Relaxed structures from a DFT study of Ge on Si's site at the stacking fault on (001) in TiSi2 (Fddd)

They can include metastable forms and reference structures, such as a clean host or a free molecule. Learned potentials proposed many of the starting structures, and made any amorphous part.

A guest at one site (GeSi71Ti36), relaxed in r2SCAN:
108
Lattice="7.1151 4.1322 0 -7.1573 4.1322 0 -1.1788 -2.0661 25.6527" pbc="T T T"
Si 1.16 0.674 1.022
Ti -1.199 2.067 1.024
Ti 3.559 2.067 1.024
Si -3.56 3.457 1.022
Si 1.197 3.457 1.022
Si 5.955 3.457 1.022
Si -1.24 4.807 1.022
Si 3.518 4.807 1.022
Ti 1.159 6.199 1.025
Ti -0.023 4.129 3.15
Si 0.016 1.389 3.153
Si -2.417 2.739 3.154
Si 2.341 2.739 3.154
Ti -4.781 4.129 3.15
Ti 4.734 4.129 3.15
Si -2.384 5.522 3.153
Si 2.374 5.521 3.154
Si -0.059 6.872 3.154
Ti 0.001 -0.001 5.283
Si -2.361 1.386 5.28
Si 2.397 1.385 5.28
Si -4.797 2.74 5.28
Si -0.039 2.739 5.279
Si 4.717 2.74 5.28
Ti -2.399 4.131 5.283
Ti 2.359 4.131 5.283
Si -0.003 5.518 5.279
Si -1.23 0.671 7.415
Ti -3.581 2.06 7.398
Ti 1.177 2.062 7.397
Si -5.927 3.455 7.415
Si -1.17 3.452 7.412
Si 3.588 3.454 7.415
Si -3.63 4.802 7.415
Si 1.127 4.802 7.416
Ti -1.222 6.194 7.396
Si 1.151 0.688 9.549
Si 5.963 3.435 9.55
Si -1.239 4.815 9.545
Ti -1.196 2.064 9.564
Ti 3.559 2.062 9.563
Si -3.547 3.434 9.551
Si 1.21 3.435 9.554
Si 3.512 4.818 9.554
Ti 1.163 6.196 9.563
Si 0.021 1.328 11.707
Si -2.412 2.801 11.705
Si 2.344 2.803 11.707
Ti -4.784 4.123 11.668
Ti -0.017 4.127 11.68
Ti 4.74 4.128 11.682
Si -2.353 5.473 11.675
Si 2.377 5.459 11.707
Si -0.056 6.935 11.698
Si -1.216 0.739 13.857
Ti -3.58 2.059 13.884
Ti 1.169 2.073 13.89
Si -5.968 3.371 13.856
Si -1.167 3.378 13.865
Si 3.574 3.439 13.861
Ge -3.618 4.846 13.859
Si 1.138 4.869 13.858
Ti -1.215 6.206 13.88
Ti -0.004 0.002 16.003
Si -2.353 1.38 16.014
Si 2.376 1.397 16.048
Si -4.81 2.762 16.014
Si -0.051 2.762 16.021
Si 4.709 2.768 16.011
Ti -2.394 4.132 16.017
Ti 2.353 4.135 16.003
Si 0.005 5.512 16.012
Ti -2.377 0.005 18.169
Si -4.727 1.397 18.151
Si 0.029 1.394 18.154
Si -7.188 2.744 18.152
Si -2.432 2.741 18.157
Si 2.328 2.752 18.161
Ti -4.776 4.136 18.173
Ti -0.022 4.138 18.171
Si -2.372 5.531 18.154
Si -1.16 -0.673 20.288
Si -3.597 0.681 20.289
Si 1.161 0.681 20.289
Ti -5.959 2.067 20.285
Ti -1.201 2.067 20.287
Ti 3.556 2.068 20.287
Si -3.559 3.459 20.29
Si 1.194 3.46 20.29
Si -1.24 4.814 20.289
Si -1.217 0.677 22.415
Ti -3.577 2.069 22.419
Ti 1.18 2.069 22.419
Si -5.941 3.459 22.415
Si -1.184 3.46 22.415
Si 3.574 3.459 22.415
Si -3.616 4.809 22.416
Si 1.141 4.81 22.416
Ti -1.219 6.202 22.419
Ti -0.002 -0.001 24.544
Si -2.36 1.392 24.547
Si 2.397 1.392 24.547
Si -4.797 2.742 24.547
Si -0.04 2.742 24.547
Si 4.718 2.742 24.547
Ti -2.402 4.132 24.544
Ti 2.356 4.132 24.544
Si -0.003 5.524 24.547

A guest at one site (GeSi71Ti36), relaxed in r2SCAN:
108
Lattice="7.1151 4.1322 0 -7.1573 4.1322 0 -1.1788 -2.0661 25.6527" pbc="T T T"
Si 1.16 0.674 1.023
Ti -1.199 2.067 1.026
Ti 3.559 2.067 1.026
Si -3.561 3.457 1.023
Si 1.197 3.457 1.023
Si 5.954 3.457 1.023
Si -1.24 4.806 1.023
Si 3.517 4.806 1.024
Ti 1.159 6.199 1.026
Si 0.016 1.389 3.155
Si -2.417 2.739 3.155
Si 2.341 2.739 3.155
Ti -4.781 4.129 3.152
Ti -0.024 4.129 3.151
Ti 4.734 4.129 3.152
Si -2.384 5.521 3.155
Si 2.373 5.521 3.155
Si -0.059 6.871 3.156
Ti 0.001 -0.001 5.284
Si -2.361 1.385 5.281
Si 2.397 1.385 5.281
Si -4.797 2.739 5.282
Si -0.04 2.739 5.281
Si 4.717 2.739 5.282
Ti -2.399 4.131 5.284
Ti 2.359 4.131 5.285
Si -0.003 5.518 5.281
Si -1.231 0.67 7.416
Ti -3.58 2.061 7.399
Ti 1.177 2.061 7.398
Si -5.927 3.455 7.416
Si -1.169 3.454 7.414
Si 3.588 3.455 7.416
Si -3.63 4.802 7.416
Si 1.127 4.802 7.417
Ti -1.223 6.193 7.399
Si 1.154 0.688 9.553
Ti -1.196 2.063 9.563
Ti 3.562 2.064 9.563
Si -3.549 3.435 9.553
Si 1.209 3.434 9.553
Si 5.967 3.435 9.553
Si -1.243 4.817 9.552
Si 3.512 4.819 9.555
Ti 1.162 6.196 9.565
Si 0.018 1.328 11.702
Si -2.413 2.797 11.702
Si 2.348 2.799 11.702
Ti -4.777 4.128 11.677
Ti -0.016 4.126 11.679
Ti 4.739 4.129 11.681
Si -2.375 5.467 11.698
Si 2.377 5.462 11.707
Si -0.054 6.933 11.705
Si -3.588 4.856 13.819
Si -1.215 0.738 13.855
Ti -3.58 2.07 13.881
Ti 1.171 2.078 13.868
Si -5.943 3.395 13.858
Si -1.188 3.398 13.85
Si 3.574 3.403 13.861
Si 1.14 4.871 13.856
Ti -1.221 6.202 13.881
Ti -0.012 -0.003 16.001
Si -2.352 1.38 16.01
Ge 2.389 1.369 16.01
Si -4.817 2.728 16.016
Si -0.077 2.773 16.005
Si 4.737 2.784 16.011
Ti -2.396 4.128 15.994
Ti 2.352 4.143 16.005
Si 0.005 5.511 16.01
Si -2.367 5.529 18.149
Ti -2.376 0.006 18.168
Si -4.724 1.396 18.159
Si 0.031 1.398 18.15
Si -7.189 2.743 18.152
Si -2.433 2.745 18.151
Si 2.323 2.775 18.185
Ti -4.777 4.128 18.182
Ti -0.021 4.138 18.17
Si -1.161 -0.674 20.288
Si -3.595 0.679 20.291
Si 1.16 0.682 20.291
Ti -5.959 2.068 20.287
Ti -1.201 2.067 20.285
Ti 3.557 2.065 20.287
Si -3.558 3.458 20.293
Si 1.188 3.462 20.298
Si -1.241 4.813 20.288
Si -1.217 0.677 22.416
Ti -3.577 2.069 22.42
Ti 1.18 2.068 22.422
Si -5.941 3.459 22.416
Si -1.184 3.459 22.416
Si 3.573 3.458 22.416
Si -3.617 4.808 22.418
Si 1.141 4.812 22.418
Ti -1.22 6.201 22.419
Ti -0.002 -0.001 24.545
Si -2.361 1.392 24.548
Si 2.397 1.392 24.549
Si -4.797 2.741 24.548
Si -0.041 2.741 24.549
Si 4.718 2.741 24.548
Ti -2.402 4.131 24.546
Ti 2.356 4.131 24.545
Si -0.004 5.524 24.549

A guest at one site (GeSi71Ti36), relaxed in r2SCAN:
108
Lattice="7.1151 4.1322 0 -7.1573 4.1322 0 -1.1788 -2.0661 25.6527" pbc="T T T"
Si 1.16 0.674 1.025
Ti -1.199 2.067 1.027
Ti 3.559 2.067 1.027
Si -3.56 3.457 1.025
Si 1.197 3.457 1.025
Si 5.955 3.457 1.024
Si -1.24 4.808 1.025
Si 3.518 4.807 1.025
Ti 1.159 6.199 1.028
Si 0.016 1.389 3.157
Si -2.417 2.739 3.157
Si 2.341 2.739 3.157
Ti -4.781 4.129 3.153
Ti -0.023 4.129 3.153
Ti 4.734 4.129 3.153
Si -2.384 5.521 3.156
Si 2.374 5.522 3.157
Si -0.059 6.872 3.157
Ti 0.001 -0.001 5.286
Si -2.361 1.385 5.282
Si 2.396 1.386 5.283
Si -4.798 2.739 5.283
Si -0.04 2.739 5.283
Si 4.717 2.74 5.282
Ti -2.399 4.131 5.286
Ti 2.358 4.131 5.285
Si -0.004 5.518 5.282
Si -1.231 0.67 7.418
Ti -3.581 2.061 7.4
Ti 1.176 2.061 7.4
Si -5.927 3.454 7.417
Si -1.17 3.454 7.417
Si 3.587 3.454 7.417
Si -3.631 4.802 7.418
Si 1.126 4.802 7.418
Ti -1.224 6.193 7.4
Si 1.154 0.686 9.555
Ti -1.197 2.063 9.565
Ti 3.561 2.063 9.565
Si -3.55 3.435 9.554
Si 1.208 3.434 9.554
Si 5.965 3.434 9.554
Si -1.246 4.819 9.555
Si 3.512 4.818 9.553
Ti 1.161 6.195 9.565
Si 0.018 1.328 11.706
Si -2.414 2.799 11.703
Si 2.345 2.799 11.704
Ti -4.776 4.128 11.68
Ti -0.019 4.127 11.679
Ti 4.737 4.127 11.679
Si -2.382 5.461 11.706
Si 2.378 5.462 11.703
Si -0.055 6.931 11.703
Si -1.221 0.739 13.85
Si 1.147 4.866 13.844
Ti -3.581 2.071 13.881
Ti 1.177 2.068 13.879
Si -5.943 3.398 13.855
Si -1.188 3.401 13.853
Si 3.571 3.398 13.857
Si -3.617 4.87 13.855
Ti -1.224 6.205 13.878
Ti -0.005 0.011 15.983
Si -2.352 1.378 16.008
Si 2.405 1.379 16.008
Si -4.809 2.763 16.01
Si -0.053 2.762 16.003
Si 4.703 2.763 16.009
Ti -2.403 4.134 15.998
Ti 2.355 4.134 15.996
Si 0.009 5.479 15.974
Si 0.039 1.426 18.143
Si -2.43 2.742 18.15
Si 2.328 2.744 18.149
Ge -7.176 2.751 18.15
Si -2.397 5.511 18.149
Ti -2.382 0.011 18.172
Si -4.698 1.388 18.155
Ti -4.768 4.142 18.167
Ti -0.017 4.129 18.162
Si -1.186 -0.654 20.322
Si -3.597 0.678 20.295
Si 1.16 0.681 20.286
Ti -5.951 2.062 20.299
Ti -1.201 2.068 20.286
Ti 3.556 2.067 20.284
Si -3.558 3.46 20.288
Si 1.198 3.46 20.288
Si -1.24 4.811 20.287
Si -1.215 0.686 22.426
Ti -3.578 2.069 22.421
Ti 1.181 2.068 22.419
Si -5.942 3.461 22.418
Si -1.183 3.46 22.415
Si 3.574 3.457 22.418
Si -3.616 4.809 22.415
Si 1.141 4.806 22.421
Ti -1.218 6.199 22.423
Ti -0.001 0 24.548
Si 2.397 1.392 24.549
Si -4.797 2.742 24.55
Si -0.039 2.742 24.549
Si 4.719 2.742 24.55
Ti -2.401 4.132 24.546
Ti 2.357 4.131 24.548
Si -2.363 1.393 24.551
Si -0.001 5.524 24.551

A guest at one site (GeSi71Ti36), relaxed in r2SCAN:
108
Lattice="7.1151 4.1322 0 -7.1573 4.1322 0 -1.1788 -2.0661 25.6527" pbc="T T T"
Si 1.16 0.674 1.024
Ti -1.199 2.066 1.028
Ti 3.56 2.065 1.031
Si -3.561 3.458 1.024
Si 1.197 3.455 1.027
Si 5.953 3.458 1.027
Si -1.241 4.804 1.03
Si 3.519 4.816 1.035
Ti 1.157 6.199 1.029
Si 0.016 1.389 3.158
Si -2.417 2.74 3.159
Si 2.341 2.739 3.159
Ti -4.781 4.129 3.154
Ti -0.024 4.129 3.156
Ti 4.734 4.129 3.157
Si -2.383 5.522 3.161
Si 2.37 5.523 3.161
Si -0.06 6.872 3.159
Ti 0 -0.001 5.288
Si -2.361 1.386 5.285
Si 2.396 1.385 5.285
Si -4.798 2.741 5.286
Si -0.041 2.739 5.285
Si 4.717 2.739 5.286
Ti -2.399 4.131 5.289
Ti 2.358 4.131 5.288
Si -0.004 5.518 5.285
Si -1.231 0.67 7.421
Ti -3.581 2.061 7.403
Ti 1.176 2.061 7.403
Si -5.928 3.455 7.42
Si -1.17 3.455 7.42
Si 3.587 3.455 7.42
Si -3.631 4.802 7.421
Si 1.126 4.802 7.421
Ti -1.224 6.193 7.403
Si 1.154 0.687 9.557
Ti -1.197 2.063 9.568
Ti 3.561 2.063 9.568
Si -3.55 3.435 9.557
Si 1.208 3.434 9.557
Si 5.965 3.435 9.557
Si -1.246 4.819 9.558
Si 3.511 4.819 9.558
Ti 1.161 6.195 9.568
Si 0.018 1.329 11.708
Si -2.413 2.8 11.706
Si 2.344 2.8 11.706
Ti -4.777 4.128 11.682
Ti -0.019 4.128 11.683
Ti 4.739 4.128 11.683
Si -2.381 5.461 11.709
Si 2.376 5.461 11.709
Si -0.055 6.932 11.707
Si -1.217 0.737 13.855
Ti -3.58 2.07 13.882
Ti 1.177 2.07 13.881
Si -5.944 3.399 13.858
Si -1.186 3.398 13.858
Si 3.571 3.399 13.858
Si -3.617 4.869 13.855
Si 1.14 4.87 13.855
Ti -1.222 6.202 13.882
Ti -0.002 0.003 15.997
Si -2.353 1.376 16.005
Si 2.405 1.38 16.005
Si -4.807 2.764 16.008
Si -0.049 2.764 16.008
Si 4.708 2.763 16.008
Ti -2.402 4.136 15.994
Ti 2.355 4.136 15.995
Si 0.005 5.511 16.007
Si -4.728 1.397 18.143
Si 0.032 1.396 18.146
Si -7.187 2.744 18.147
Si -2.421 2.74 18.135
Si 2.325 2.745 18.141
Si -2.368 5.526 18.143
Ti -2.377 0.004 18.162
Ti -4.777 4.14 18.16
Ti -0.019 4.137 18.164
Si -3.555 3.426 20.248
Si -1.158 -0.673 20.282
Si -3.599 0.681 20.276
Si 1.158 0.68 20.284
Ti -5.958 2.066 20.28
Ti -1.2 2.067 20.279
Ti 3.556 2.076 20.265
Si 1.2 3.458 20.283
Si -1.239 4.811 20.284
Si -1.217 0.677 22.412
Ti -3.574 2.062 22.411
Ti 1.175 2.075 22.421
Si -5.968 3.444 22.412
Si -1.154 3.451 22.419
Si 3.581 3.489 22.406
Ge -3.607 4.815 22.412
Si 1.141 4.809 22.413
Ti -1.21 6.206 22.416
Ti -0.003 -0.001 24.545
Si -2.361 1.394 24.548
Si -4.799 2.739 24.547
Si 4.716 2.742 24.547
Ti 2.356 4.132 24.546
Si -0.002 5.525 24.549
Si 2.371 1.411 24.583
Si -0.04 2.739 24.555
Ti -2.395 4.126 24.559

A guest at one site (GeSi71Ti36), relaxed in r2SCAN:
108
Lattice="7.1151 4.1322 0 -7.1573 4.1322 0 -1.1788 -2.0661 25.6527" pbc="T T T"
Si 1.159 0.674 1.025
Ti -1.198 2.068 1.026
Ti 3.56 2.058 1.041
Si -3.558 3.457 1.031
Si 1.197 3.459 1.023
Si 5.957 3.458 1.023
Si -1.241 4.808 1.024
Ti 1.158 6.2 1.028
Si 3.514 4.839 1.058
Si 0.015 1.389 3.158
Si -2.415 2.738 3.161
Si 2.34 2.741 3.161
Ti -4.78 4.13 3.156
Ti -0.023 4.129 3.154
Ti 4.735 4.127 3.158
Si -2.381 5.521 3.163
Si 2.365 5.525 3.168
Si -0.06 6.872 3.158
Ti 0 -0.001 5.288
Si -2.362 1.385 5.286
Si 2.396 1.386 5.286
Si -4.798 2.742 5.288
Si -0.041 2.739 5.286
Si 4.716 2.739 5.288
Ti -2.4 4.131 5.29
Ti 2.357 4.13 5.291
Si -0.004 5.518 5.286
Si -1.231 0.67 7.422
Ti -3.582 2.061 7.404
Ti 1.176 2.061 7.404
Si -5.929 3.455 7.422
Si -1.17 3.455 7.421
Si 3.587 3.454 7.422
Si -3.631 4.802 7.422
Si 1.126 4.802 7.422
Ti -1.224 6.193 7.404
Si 1.153 0.687 9.559
Ti -1.197 2.063 9.569
Ti 3.561 2.063 9.569
Si -3.55 3.434 9.558
Si 1.208 3.434 9.558
Si 5.965 3.435 9.558
Si -1.246 4.819 9.559
Si 3.511 4.819 9.559
Ti 1.161 6.195 9.569
Si 0.018 1.329 11.71
Si -2.413 2.8 11.708
Si 2.344 2.8 11.708
Ti -4.777 4.128 11.684
Ti -0.019 4.128 11.684
Ti 4.738 4.128 11.684
Si -2.382 5.461 11.71
Si 2.375 5.461 11.71
Si -0.056 6.932 11.708
Si -1.218 0.737 13.857
Ti -3.58 2.07 13.883
Ti 1.177 2.07 13.883
Si -5.944 3.399 13.859
Si -1.187 3.399 13.859
Si 3.571 3.398 13.859
Si -3.617 4.869 13.856
Si 1.14 4.87 13.856
Ti -1.223 6.203 13.883
Ti -0.003 0.003 15.997
Si -2.354 1.378 16.007
Si 2.404 1.38 16.007
Si -4.807 2.763 16.008
Si -0.05 2.764 16.008
Si 4.707 2.764 16.009
Ti -2.403 4.135 15.998
Ti 2.355 4.135 15.997
Si 0.004 5.511 16.008
Si -4.726 1.396 18.145
Si 0.032 1.396 18.145
Si -7.187 2.743 18.146
Si -2.427 2.742 18.144
Si 2.327 2.744 18.143
Si -2.369 5.528 18.145
Ti -2.377 0.005 18.164
Ti -4.777 4.137 18.161
Ti -0.019 4.138 18.162
Si -1.159 -0.673 20.283
Si -3.596 0.68 20.283
Si 1.163 0.68 20.28
Ti -5.957 2.068 20.279
Ti -1.198 2.067 20.278
Ti 3.556 2.069 20.276
Si -3.56 3.45 20.272
Si 1.199 3.462 20.277
Si -1.238 4.815 20.28
Si -1.216 0.676 22.41
Ti -3.576 2.069 22.413
Ti 1.175 2.075 22.4
Si -5.939 3.459 22.411
Si -1.182 3.462 22.403
Si 3.577 3.462 22.411
Si -3.588 4.79 22.375
Si 1.143 4.808 22.41
Ti -1.217 6.202 22.415
Ti -0.01 -0.006 24.543
Si -2.359 1.393 24.546
Ge 2.389 1.387 24.545
Si -0.068 2.75 24.54
Si 4.745 2.757 24.546
Ti -2.395 4.126 24.538
Ti 2.354 4.14 24.548
Si -0.002 5.524 24.546
Si -4.804 2.712 24.552
